Relaxed point defects in ZnIn4P4S (R3m)

Each is one defect in a periodic cell, named by the atoms that it adds and removes. Nearby atoms may have rearranged, and its site needn't be the most stable one. Unless it was free, the lattice is the bulk crystal's, which may come from another functional.

One interstitial Al atom (AlIn28P28S7Zn7, charge +3), relaxed in HSE06:
71
Lattice="-8.2565 -7.1504 0 2.0641 -10.7255 0 0 -2.3835 16.7346" pbc="T T T"
Zn -3.586 -7.431 0.005
Al -6.159 -5.954 1.44
P -2.034 -10.731 2.249
P -6.066 -17.809 2.262
P -4.114 -14.413 2.26
P -6.16 -10.796 2.261
P -4.194 -7.077 2.258
P -0.042 -7.121 2.265
P -1.969 -3.518 2.261
In -4.076 -11.869 3.21
In -0.007 -11.917 3.218
In -1.977 -8.409 3.231
In 0.03 -4.771 3.204
In -6.303 -15.414 3.284
In -6.164 -8.512 3.274
In -3.95 -4.663 3.27
P -4.104 -11.945 5.73
P 0.053 -11.885 5.74
P -2.077 -8.324 5.744
P 0.023 -4.759 5.736
P -6.179 -15.474 5.781
P -6.168 -8.339 5.77
P -4.102 -4.752 5.765
In -4.103 -16.678 6.602
In -6.178 -13.091 6.628
In -2.013 -13.09 6.604
In -4.108 -9.564 6.611
In 0.005 -9.515 6.616
In -2.026 -5.947 6.616
In 0.027 -2.396 6.622
P -4.105 -16.679 9.149
P -2.034 -13.094 9.145
P -6.167 -13.093 9.169
P -4.109 -9.532 9.156
P 0.02 -9.519 9.157
P -2.046 -5.951 9.159
P 0.022 -2.373 9.165
In -6.168 -17.868 9.997
In -4.092 -14.297 9.983
In -6.168 -10.719 10.013
In -2.036 -10.721 9.993
In -4.102 -7.152 9.997
In 0.026 -7.141 9.997
In -2.038 -3.572 9.997
P -6.175 -17.857 12.579
P -4.102 -14.289 12.556
P -6.168 -10.736 12.596
P -2.029 -10.717 12.559
P -4.087 -7.134 12.584
P 0.023 -7.127 12.563
P -2.042 -3.57 12.565
In -6.155 -8.342 13.298
In -6.165 -15.47 13.365
In -2.041 -15.476 13.379
In -4.076 -11.916 13.365
In 0.028 -11.925 13.375
In -2.017 -8.349 13.362
In 0.011 -4.762 13.398
S -2.073 -15.484 15.915
S -6.216 -15.383 15.901
S -4.085 -11.955 15.91
S -0.073 -11.889 15.909
S -1.967 -8.335 15.907
S -6.48 -8.155 15.937
S -0.037 -4.732 15.931
Zn -4.198 -16.424 16.622
Zn -2.052 -13.148 16.641
Zn 1.829 -13.135 16.622
Zn -6.23 -13.037 16.669
Zn 0.076 -9.515 16.663
Zn -2.078 -5.938 16.669

One interstitial Al atom (AlIn28P28S7Zn7, charge +2, atomic moments summing to 0.5 μB), relaxed in HSE06:
71
Lattice="-8.2565 -7.1504 0 2.0641 -10.7255 0 0 -2.3835 16.7346" pbc="T T T"
Zn -3.591 -7.437 0.026
Al -6.152 -5.953 1.41
P -6.082 -17.811 2.271
P -4.096 -14.39 2.256
P -6.165 -10.781 2.277
P -2.051 -10.738 2.273
P -4.181 -7.084 2.273
P -0.018 -7.129 2.284
P -1.965 -3.511 2.277
In -4.085 -11.916 3.193
In 0.006 -11.879 3.201
In -2.003 -8.383 3.21
In 0.03 -4.77 3.194
In -6.271 -15.415 3.273
In -6.171 -8.489 3.259
In -3.955 -4.661 3.253
P -4.104 -11.937 5.733
P 0.038 -11.899 5.741
P -2.062 -8.333 5.743
P 0.023 -4.763 5.736
P -6.179 -15.476 5.783
P -6.167 -8.343 5.77
P -4.095 -4.753 5.763
In -4.098 -16.678 6.591
In -6.173 -13.092 6.622
In -2.022 -13.092 6.607
In -4.099 -9.56 6.607
In 0.006 -9.528 6.608
In -2.023 -5.958 6.609
In 0.021 -2.396 6.61
P -4.105 -16.677 9.146
P -6.171 -13.095 9.169
P -2.041 -13.095 9.155
P -4.111 -9.528 9.159
P 0.013 -9.519 9.154
P -2.043 -5.947 9.158
P 0.023 -2.372 9.16
In -6.175 -17.863 9.985
In -4.099 -14.298 9.99
In -6.169 -10.719 10.013
In -2.041 -10.72 9.999
In -4.1 -7.147 9.997
In 0.023 -7.143 10
In -2.038 -3.568 9.995
P -6.188 -17.853 12.554
P -4.104 -14.292 12.561
P -6.171 -10.729 12.587
P -2.035 -10.718 12.565
P -4.092 -7.134 12.577
P 0.017 -7.13 12.566
P -2.041 -3.568 12.563
In -6.172 -8.329 13.304
In -6.171 -15.475 13.367
In -2.037 -15.48 13.385
In -4.086 -11.916 13.372
In 0.027 -11.922 13.383
In -2.026 -8.348 13.373
In 0.014 -4.761 13.398
S -2.063 -15.485 15.912
S -6.215 -15.387 15.897
S -4.083 -11.959 15.91
S -0.07 -11.892 15.911
S -1.965 -8.339 15.911
S -6.47 -8.16 15.879
S -0.033 -4.734 15.925
Zn -4.194 -16.442 16.625
Zn 1.849 -13.129 16.632
Zn -2.05 -13.153 16.673
Zn -6.234 -13.04 16.69
Zn 0.084 -9.514 16.687
Zn -2.072 -5.938 16.689

One interstitial Al atom (AlIn28P28S7Zn7, charge +1), relaxed in HSE06:
71
Lattice="-8.2565 -7.1504 0 2.0641 -10.7255 0 0 -2.3835 16.7346" pbc="T T T"
Zn -3.365 -7.556 0.077
Zn -2.968 -4.147 0.197
Al -5.026 -5.359 0.716
P -6.183 -17.894 2.313
P -4.077 -14.41 2.28
P -6.141 -10.759 2.294
P -2.043 -10.714 2.286
P 0.045 -7.16 2.303
P -4.169 -7.119 2.29
P -2.011 -3.56 2.274
In 0.038 -4.778 3.145
In -6.186 -15.541 3.201
In -4.068 -11.924 3.163
In 0.018 -11.918 3.167
In -6.215 -8.407 3.181
In -1.98 -8.365 3.198
In -3.93 -4.697 3.401
P -6.174 -15.484 5.748
P -4.109 -11.94 5.716
P 0.012 -11.917 5.729
P -6.182 -8.35 5.733
P -2.061 -8.326 5.739
P 0.014 -4.765 5.714
P -4.133 -4.784 5.88
In -4.154 -16.723 6.643
In -6.182 -13.101 6.595
In -2.036 -13.088 6.626
In -4.115 -9.551 6.579
In 0.019 -9.539 6.583
In -2.01 -5.963 6.641
In 0.01 -2.396 6.594
P -4.102 -9.511 9.143
P 0.022 -9.504 9.144
P -4.109 -16.682 9.195
P -6.173 -13.072 9.154
P -2.038 -13.098 9.171
P -2.051 -5.948 9.193
P 0.018 -2.364 9.156
In -6.186 -17.866 10.022
In -4.113 -14.284 9.996
In -6.16 -10.692 10.016
In -2.032 -10.712 9.985
In 0.035 -7.128 10.017
In -2.028 -3.564 10.03
In -4.104 -7.153 10.059
P -2.02 -10.718 12.544
P -6.181 -17.843 12.589
P -4.117 -14.264 12.557
P -6.16 -10.675 12.584
P -4.09 -7.121 12.649
P 0.027 -7.081 12.577
P -2.014 -3.56 12.591
In -6.178 -15.454 13.385
In -2.042 -15.436 13.393
In -4.088 -11.882 13.371
In 0.03 -11.914 13.421
In -1.992 -8.353 13.37
In -6.171 -8.305 13.432
In 0.059 -4.72 13.485
S -4.617 -18.75 15.915
S -6.271 -15.289 15.907
S -2.177 -15.336 15.896
S -4.063 -11.951 15.902
S -0.033 -11.922 15.934
S -1.795 -8.51 15.874
S 0.094 -4.641 15.94
Zn -4.277 -16.146 16.686
Zn 1.938 -13.156 16.713
Zn -2.026 -13.077 16.68
Zn -6.26 -12.911 16.711
Zn 0.17 -9.59 16.703

One interstitial Al atom (AlIn28P28S7Zn7, atomic moments summing to 0.4 μB), loosely relaxed in HSE06:
71
Lattice="-8.2565 -7.1504 0 2.0641 -10.7255 0 0 -2.3835 16.7346" pbc="T T T"
Zn -6.141 -17.712 0.018
Zn -4.399 -14.225 0.047
Zn -5.916 -10.771 0.009
Zn -2.127 -10.731 0.015
Zn -0.047 -7.313 0.007
Al -2.938 -4.042 0.097
Zn -4.283 -6.463 0.223
P -6.279 -10.78 2.316
P -2.167 -10.779 2.345
P 1.962 -10.781 2.333
P -0.068 -7.229 2.334
P -4.238 -14.353 2.383
P -4.239 -7.185 2.412
P -2.27 -3.686 2.383
In -0.104 -4.838 3.118
In -6.278 -15.564 3.241
In -4.224 -11.977 3.225
In -0.109 -11.988 3.161
In -6.299 -8.41 3.184
In -2.139 -8.396 3.166
In -4.287 -4.847 3.36
P -0.061 -11.967 5.741
P -2.112 -8.366 5.736
P -0.061 -4.806 5.71
P -6.256 -15.542 5.796
P -4.188 -11.951 5.785
P -6.263 -8.39 5.758
P -4.216 -4.813 5.889
In -6.258 -13.151 6.607
In -2.114 -13.136 6.647
In -4.166 -9.555 6.585
In -0.066 -9.591 6.611
In -2.097 -6.002 6.622
In -0.063 -2.442 6.607
In -4.208 -16.761 6.671
P -4.108 -9.532 9.144
P -4.164 -16.737 9.228
P -6.217 -13.139 9.175
P -2.088 -13.142 9.209
P -0.026 -9.558 9.182
P -2.076 -5.984 9.195
P -0.036 -2.426 9.18
In -6.163 -10.732 9.946
In -6.233 -17.927 10.047
In -4.154 -14.344 10.038
In -2.075 -10.762 10.044
In -4.13 -7.177 10.062
In -0.013 -7.185 10.056
In -2.086 -3.617 10.073
P -6.055 -10.69 12.487
P -6.216 -17.896 12.612
P -4.128 -14.339 12.599
P -2.056 -10.756 12.598
P -4.105 -7.166 12.638
P 0.012 -7.154 12.633
P -2.065 -3.62 12.66
In 0.144 -4.713 13.254
In -6.192 -8.347 13.41
In -6.181 -15.522 13.464
In -2.081 -15.532 13.507
In -4.089 -11.974 13.485
In -0.002 -11.953 13.459
In -2.042 -8.387 13.461
S -7.383 -11.425 15.677
S -4.024 -12.007 15.946
S -2.081 -8.669 15.936
S -6.314 -8.134 15.917
S -6.359 -15.495 15.966
S -2.421 -15.48 16.007
S -0.015 -12.042 15.966
Zn -1.05 -5.281 16.06

One interstitial Al atom (AlIn28P28S7Zn7, charge -1), loosely relaxed in HSE06:
71
Lattice="-8.2565 -7.1504 0 2.0641 -10.7255 0 0 -2.3835 16.7346" pbc="T T T"
Zn -4.414 -14.255 0.041
Zn -5.913 -10.783 0
Zn 2.049 -10.673 0.016
Zn -2.182 -10.646 0.016
Al -3.213 -3.98 0.064
Zn -4.313 -6.128 0.272
P -6.252 -10.774 2.318
P 1.985 -10.779 2.349
P -0.025 -7.231 2.33
P -2.235 -3.618 2.32
P -4.198 -14.349 2.384
P -2.152 -10.755 2.353
P -4.223 -7.181 2.369
In -2.126 -8.364 3.145
In -0.102 -4.82 3.07
In -6.24 -15.559 3.246
In -4.201 -11.97 3.219
In -0.088 -11.969 3.174
In -6.26 -8.398 3.18
In -4.217 -4.843 3.324
P -2.1 -8.352 5.731
P -0.054 -4.804 5.689
P -6.232 -15.539 5.807
P -0.051 -11.952 5.757
P -4.175 -11.941 5.787
P -6.249 -8.388 5.763
P -4.193 -4.807 5.871
In -6.251 -13.139 6.599
In -2.103 -13.136 6.642
In -0.056 -9.574 6.612
In -4.15 -9.544 6.596
In -2.083 -5.994 6.631
In -0.052 -2.444 6.602
In -4.178 -16.757 6.677
P -4.145 -16.74 9.237
P -6.209 -13.128 9.169
P -2.084 -13.149 9.198
P -0.021 -9.556 9.179
P -4.106 -9.527 9.16
P -2.079 -5.988 9.206
P -0.03 -2.423 9.178
In -4.151 -14.341 10.043
In -2.07 -10.771 10.042
In -6.163 -10.728 9.974
In -6.227 -17.922 10.05
In -4.121 -7.181 10.123
In -0.002 -7.181 10.054
In -2.082 -3.616 10.077
P -6.055 -10.69 12.515
P -6.22 -17.897 12.609
P -4.114 -14.343 12.595
P -2.053 -10.765 12.578
P 0.022 -7.162 12.611
P -4.075 -7.189 12.701
P -2.054 -3.628 12.653
In 0.147 -4.732 13.267
In -6.198 -8.343 13.443
In -6.172 -15.518 13.465
In -2.065 -15.535 13.537
In -4.076 -11.977 13.498
In -0.008 -11.961 13.467
In -1.989 -8.42 13.538
S -7.531 -11.586 15.731
S -4.082 -11.937 15.948
S -1.894 -8.844 15.911
S -6.478 -8.179 15.914
Zn -1.214 -5.509 15.939
S -6.332 -15.499 15.962
S -2.547 -15.31 15.991
S -0.03 -12.132 15.963
Zn 0.023 -9.766 16.721
